Relaxed structures: I4/mmm CaO2(001) on Fm-3m CaO(100)

5 cells of CaO2(001) on 5 of CaO(100), with [1-20] along [01-3]; the film is strained by +3.5% and +3.5% in the plane and −3.0% along its normal. The learned potential PET-MAD placed the film on the substrate, for up to three pairs of terminations. DFT then relaxed up to 6 Å on each side of the interface, with the rest of the substrate held and the rest of the film rigid, and the same atoms of each slab alone.

The interface (70 Ca and 100 O atoms), relaxed in r2SCAN+rVV10:
170
Lattice="3.3892 6.7783 0 -6.7783 3.3892 0 0 0 50.4" pbc="T T F"
Ca -1.694 1.692 6.832
Ca -5.083 5.081 6.832
Ca -1.694 5.081 6.832
Ca 1.696 5.081 6.832
Ca -1.694 8.47 6.832
O -3.39 3.386 6.863
O -0.001 3.386 6.863
O -3.39 6.775 6.863
O -0.001 6.775 6.863
O 3.389 6.775 6.863
O -1.695 1.694 9.207
Ca -6.778 3.388 9.197
Ca -3.389 3.388 9.197
Ca 0.001 3.388 9.197
O -5.085 5.084 9.207
O -1.695 5.084 9.207
O 1.694 5.084 9.207
Ca -3.389 6.777 9.197
Ca 0.001 6.777 9.197
O -1.695 8.473 9.207
O 0 0 11.589
Ca -1.695 1.695 11.589
O -3.389 3.389 11.589
O 0 3.389 11.589
Ca -5.084 5.084 11.589
Ca -1.695 5.084 11.589
Ca 1.695 5.084 11.589
O -3.389 6.778 11.589
O 0 6.778 11.589
Ca -1.695 8.473 11.589
Ca 0 0 13.986
O -1.695 1.695 13.986
Ca -3.389 3.389 13.986
Ca 0 3.389 13.986
O -5.084 5.084 13.986
O -1.695 5.084 13.986
O 1.695 5.084 13.986
Ca -3.389 6.778 13.986
Ca 0 6.778 13.986
O -1.695 8.473 13.986
O 0 0 16.382
Ca -1.695 1.695 16.382
O -3.389 3.389 16.382
O 0 3.389 16.382
Ca -5.084 5.084 16.382
Ca -1.695 5.084 16.382
Ca 1.695 5.084 16.382
O -3.389 6.778 16.382
O 0 6.778 16.382
Ca -1.695 8.473 16.382
Ca 0 0 18.779
O -1.695 1.695 18.779
Ca -3.389 3.389 18.779
Ca 0 3.389 18.779
O -5.084 5.084 18.779
O -1.695 5.084 18.779
O 1.695 5.084 18.779
Ca -3.389 6.778 18.779
Ca 0 6.778 18.779
O -1.695 8.473 18.779
Ca -1.71 1.687 21.164
O -6.762 3.409 21.187
O -3.402 3.409 21.181
O 0.017 3.367 21.192
Ca -5.077 5.081 21.168
Ca -1.69 5.098 21.164
Ca 1.686 5.093 21.164
O -3.414 6.766 21.185
O 0.004 6.776 21.152
Ca -1.684 8.463 21.168
O -1.69 5.09 23.45
O -1.708 1.707 23.467
Ca -3.35 3.374 23.543
Ca -0.035 3.4 23.522
O 1.702 5.094 23.47
Ca -3.38 6.824 23.547
Ca 3.37 6.76 23.524
O -1.698 8.465 23.455
Ca -0.002 6.765 23.614
O -5.075 5.058 23.802
O -0.717 1.794 26.109
O -2.657 4.482 26.125
O -0.143 6.655 26.096
O -4.589 7.416 26.055
Ca -5.025 5.003 26.181
O -5.249 2.691 26.276
Ca -3.003 2.085 26.958
Ca -0.123 4.093 27.041
Ca 2.672 6.184 27.036
Ca -2.253 6.652 27.054
O -0.207 1.698 27.534
O 0.361 6.398 27.485
O -4.546 6.938 27.494
O -2.368 4.282 27.591
O -1.911 8.858 27.643
O -2.701 1.885 29.342
O -0.006 3.969 29.341
O -4.828 4.643 29.314
O 2.6 5.923 29.34
O -2.071 6.584 29.357
Ca -0.471 1.745 29.997
Ca -2.59 4.413 30.034
Ca -4.567 7.099 30.008
Ca -1.904 9.233 30.047
Ca 0.162 6.485 30.082
O -3.02 2.236 30.757
O -0.309 4.27 30.757
O -5.054 4.948 30.757
O 2.403 6.303 30.757
O -2.342 6.981 30.757
O -0.645 1.895 32.479
O -2.678 4.606 32.479
O 0.033 6.639 32.479
O -4.712 7.317 32.479
O -2.001 9.351 32.479
Ca -3.018 2.235 33.226
Ca -0.306 4.268 33.226
Ca -5.051 4.946 33.226
Ca 2.405 6.302 33.226
Ca -2.34 6.98 33.226
O -0.648 1.897 33.973
O -2.681 4.609 33.973
O 0.03 6.642 33.973
O -4.715 7.32 33.973
O -2.003 9.354 33.973
O -3.017 2.234 35.695
O -0.306 4.267 35.695
O -5.051 4.945 35.695
O 2.405 6.301 35.695
O -2.34 6.979 35.695
Ca -0.645 1.896 36.442
Ca -2.679 4.607 36.442
Ca 0.033 6.641 36.442
Ca -4.712 7.319 36.442
Ca -2.001 9.352 36.442
O -3.02 2.236 37.189
O -0.309 4.27 37.189
O -5.054 4.948 37.189
O 2.403 6.303 37.189
O -2.342 6.981 37.189
O -0.645 1.895 38.911
O -2.678 4.606 38.911
O 0.033 6.639 38.911
O -4.712 7.317 38.911
O -2.001 9.351 38.911
Ca -3.157 2.361 39.6
Ca -0.445 4.395 39.6
Ca -5.19 5.073 39.6
Ca 2.266 6.428 39.6
Ca -2.479 7.106 39.6
O -0.955 2.21 40.334
O -5.7 2.888 40.334
O 1.756 4.243 40.334
O -2.989 4.921 40.334
O -0.277 6.955 40.334
O -3.109 2.51 42.075
O -0.398 4.544 42.075
O -5.143 5.222 42.075
O 2.314 6.577 42.075
O -2.431 7.255 42.075
Ca -0.805 2.069 42.74
Ca 1.906 4.103 42.74
Ca -2.839 4.78 42.74
Ca -0.127 6.814 42.74
Ca -2.161 9.525 42.74
O -3.297 2.284 43.547
O -0.586 4.317 43.547
O -5.331 4.995 43.547
O 2.125 6.351 43.547
O -2.62 7.028 43.547

The strained slab of I4/mmm CaO2(001) alone (30 Ca and 60 O atoms), relaxed in r2SCAN+rVV10:
90
Lattice="3.3892 6.7783 0 -6.7783 3.3892 0 0 0 30.72" pbc="T T F"
O -0.564 1.967 6.658
O -2.555 4.524 6.7
O 0.115 6.682 6.708
O -4.582 7.21 6.742
O -1.999 9.469 6.701
Ca -2.787 2.309 7.495
Ca -0.109 4.367 7.475
Ca -4.828 4.973 7.467
Ca 2.567 6.485 7.495
Ca -2.183 7.15 7.49
O -0.316 2.05 8.135
O -2.39 4.9 8.143
O -5.007 2.684 8.151
O 0.335 6.843 8.181
O -4.439 7.667 8.163
O -2.637 2.501 9.882
O 0.076 4.491 9.878
O -4.677 5.187 9.875
O 2.793 6.567 9.886
O -1.955 7.218 9.883
Ca -0.465 2.009 10.591
Ca -5.21 2.677 10.585
Ca -2.497 4.719 10.57
Ca 0.21 6.73 10.581
Ca -4.526 7.417 10.565
O -3.009 2.216 11.294
O -0.297 4.25 11.294
O -5.042 4.928 11.294
O 2.414 6.283 11.294
O -2.331 6.961 11.294
O -0.634 1.874 13.016
O -2.667 4.586 13.016
O 0.044 6.619 13.016
O -4.701 7.297 13.016
O -1.989 9.331 13.016
Ca -3.006 2.215 13.763
Ca -0.295 4.248 13.763
Ca -5.04 4.926 13.763
Ca 2.416 6.282 13.763
Ca -2.328 6.96 13.763
O -0.636 1.877 14.51
O -2.67 4.588 14.51
O 0.041 6.622 14.51
O -4.703 7.3 14.51
O -1.992 9.333 14.51
O -3.006 2.213 16.232
O -0.295 4.247 16.232
O -5.04 4.925 16.232
O 2.417 6.28 16.232
O -2.328 6.958 16.232
Ca -0.634 1.876 16.979
Ca -2.667 4.587 16.979
Ca 0.044 6.621 16.979
Ca -4.701 7.298 16.979
Ca -1.99 9.332 16.979
O -3.009 2.216 17.726
O -0.297 4.25 17.726
O -5.042 4.928 17.726
O 2.414 6.283 17.726
O -2.331 6.961 17.726
O -0.634 1.874 19.448
O -2.667 4.586 19.448
O 0.044 6.619 19.448
O -4.701 7.297 19.448
O -1.989 9.331 19.448
Ca -3.146 2.341 20.137
Ca -0.434 4.375 20.137
Ca -5.179 5.052 20.137
Ca 2.277 6.408 20.137
Ca -2.468 7.086 20.137
O -0.944 2.19 20.871
O -5.689 2.867 20.871
O 1.768 4.223 20.871
O -2.977 4.901 20.871
O -0.266 6.934 20.871
O -3.098 2.49 22.612
O -0.387 4.524 22.612
O -5.131 5.202 22.612
O 2.325 6.557 22.612
O -2.42 7.235 22.612
Ca -0.794 2.049 23.277
Ca 1.917 4.082 23.277
Ca -2.827 4.76 23.277
Ca -0.116 6.794 23.277
Ca -2.15 9.505 23.277
O -3.286 2.263 24.084
O -0.575 4.297 24.084
O -5.32 4.975 24.084
O 2.137 6.33 24.084
O -2.608 7.008 24.084
